Relaxed structures: F-43m InSb(110) on Fddd BaAu2P4(001)

2 cells of InSb(110) on 2 of BaAu2P4(001), with [001] along [100]; the film is strained by −0.1% and −3.6% in the plane and +1.2% along its normal. The learned potential PET-MAD placed the film on the substrate, for up to three pairs of terminations. DFT then relaxed up to 6 Å on each side of the interface, with the rest of the substrate held and the rest of the film rigid, and the same atoms of each slab alone.

The interface (20 Au, 10 Ba, 20 In, 40 P and 20 Sb atoms), relaxed in r2SCAN+rVV10:
110
Lattice="-3.8524 5.2573 0 -7.1747 -5.2573 0 0 0 64" pbc="T T F"
Au -11.014 -0.011 7.582
Au -5.5 -0.011 7.582
P -7.302 -2.954 7.787
P -5.344 -2.332 7.765
P -5.641 2.303 7.787
P -3.683 2.925 7.765
Ba -8.258 -0.003 9.377
Ba -2.744 -0.003 9.377
P -6.936 -3.549 11.13
P -5.746 -1.706 11.13
P -5.275 1.708 11.13
P -4.085 3.551 11.13
Au -9.098 -2.628 11.28
Au -7.436 2.629 11.28
Au -8.27 0 12.986
Au -2.757 0 12.986
P -6.584 -4.333 13.167
P -6.104 -0.924 13.167
P -4.923 0.924 13.167
P -4.443 4.333 13.167
Ba -3.587 -2.629 14.878
Ba -1.926 2.629 14.878
P -6.573 -0.285 16.589
P -1.059 -0.285 16.589
P -9.968 0.285 16.589
P -4.454 0.285 16.589
Au -6.344 -2.629 16.77
Au -4.683 2.629 16.77
Au -3.587 -2.629 18.452
Au -1.926 2.629 18.452
P -9.329 -0.285 18.632
P -3.816 -0.285 18.632
P -7.211 0.285 18.632
P -1.698 0.285 18.632
Ba -6.344 -2.629 20.344
Ba -4.683 2.629 20.344
P -8.861 -0.924 22.055
P -3.348 -0.924 22.055
P -7.679 0.924 22.055
P -2.166 0.924 22.055
Au -5.514 0 22.236
Au 0 0 22.236
Au -6.344 -2.629 23.917
Au -4.683 2.629 23.917
P -8.51 -1.705 24.098
P -2.996 -1.705 24.098
P -8.031 1.704 24.098
P -2.517 1.704 24.098
Ba -5.514 0 25.809
Ba 0 0 25.809
P -4.647 -2.914 27.52
P -8.042 -2.344 27.52
P -2.985 2.344 27.52
P -6.381 2.914 27.52
Au -8.27 0 27.701
Au -2.757 0 27.701
Au -10.918 -0.042 29.388
Au -5.579 0.101 29.36
P -7.483 -3.001 29.534
P -5.463 -2.216 29.52
P -5.717 2.418 29.582
P -3.568 2.887 29.581
Ba -2.615 0.145 31.38
Ba -8.235 -0.532 31.482
P -5.027 -2.19 31.745
Au -6.676 2.214 32.169
P -6.274 -3.656 32.839
P -3.445 3.142 33.088
P -4.773 1.394 33.302
Au -8.463 -3.054 33.369
Sb -2.213 -0.268 35.055
Sb -5.279 -3.694 35.183
In -6.324 2.194 35.218
In -3.374 4.336 35.393
In -6.494 -2.15 37.36
Sb -5.829 0.591 37.513
Sb -9.3 -2.096 37.588
In -3.055 0.544 37.569
Sb -5.633 -3.344 39.843
In -10.283 -0.76 39.843
Sb -2.046 -0.716 39.843
In -6.696 1.869 39.843
In -6.563 -2.074 42.178
Sb -9.353 -2.03 42.178
Sb -5.766 0.599 42.178
In -2.976 0.554 42.178
Sb -5.633 -3.344 44.513
In -10.283 -0.76 44.513
Sb -2.046 -0.716 44.513
In -6.696 1.869 44.513
In -6.563 -2.074 46.849
Sb -9.353 -2.03 46.849
Sb -5.766 0.599 46.849
In -2.976 0.554 46.849
Sb -5.633 -3.344 49.184
In -10.283 -0.76 49.184
Sb -2.046 -0.716 49.184
In -6.696 1.869 49.184
In -6.563 -2.074 51.519
Sb -9.353 -2.03 51.519
Sb -5.766 0.599 51.519
In -2.976 0.554 51.519
Sb -5.602 -3.382 53.812
Sb -2.014 -0.754 53.812
In -10.242 -0.809 53.923
In -6.655 1.82 53.923
In -6.851 -1.68 55.615
In -3.264 0.948 55.615
Sb -9.482 -1.852 56.465
Sb -5.895 0.776 56.465

The strained slab of F-43m InSb(110) alone (20 In and 20 Sb atoms), relaxed in r2SCAN+rVV10:
40
Lattice="-3.8524 5.2573 0 -7.1747 -5.2573 0 0 0 35.84" pbc="T T F"
Sb -5.763 -3.171 7.117
Sb -2.176 -0.543 7.117
In -10.566 -0.379 7.977
In -6.979 2.25 7.977
In -6.515 -2.144 9.66
In -2.928 0.485 9.66
Sb -9.317 -2.082 9.792
Sb -5.73 0.547 9.792
Sb -5.633 -3.351 12.082
In -10.283 -0.767 12.082
Sb -2.046 -0.723 12.082
In -6.696 1.861 12.082
In -6.563 -2.082 14.417
Sb -9.353 -2.037 14.417
In -2.976 0.547 14.417
Sb -5.765 0.592 14.417
Sb -5.633 -3.351 16.752
In -10.283 -0.767 16.752
Sb -2.046 -0.723 16.752
In -6.696 1.861 16.752
In -6.563 -2.082 19.088
Sb -9.353 -2.037 19.088
In -2.976 0.547 19.088
Sb -5.765 0.592 19.088
Sb -5.633 -3.351 21.423
In -10.283 -0.767 21.423
Sb -2.046 -0.723 21.423
In -6.696 1.861 21.423
In -6.563 -2.082 23.758
Sb -9.353 -2.037 23.758
In -2.976 0.547 23.758
Sb -5.765 0.592 23.758
Sb -5.601 -3.389 26.051
Sb -2.014 -0.761 26.051
In -10.242 -0.816 26.163
In -6.655 1.813 26.163
In -6.851 -1.688 27.854
In -3.264 0.941 27.854
Sb -9.482 -1.86 28.704
Sb -5.895 0.769 28.704
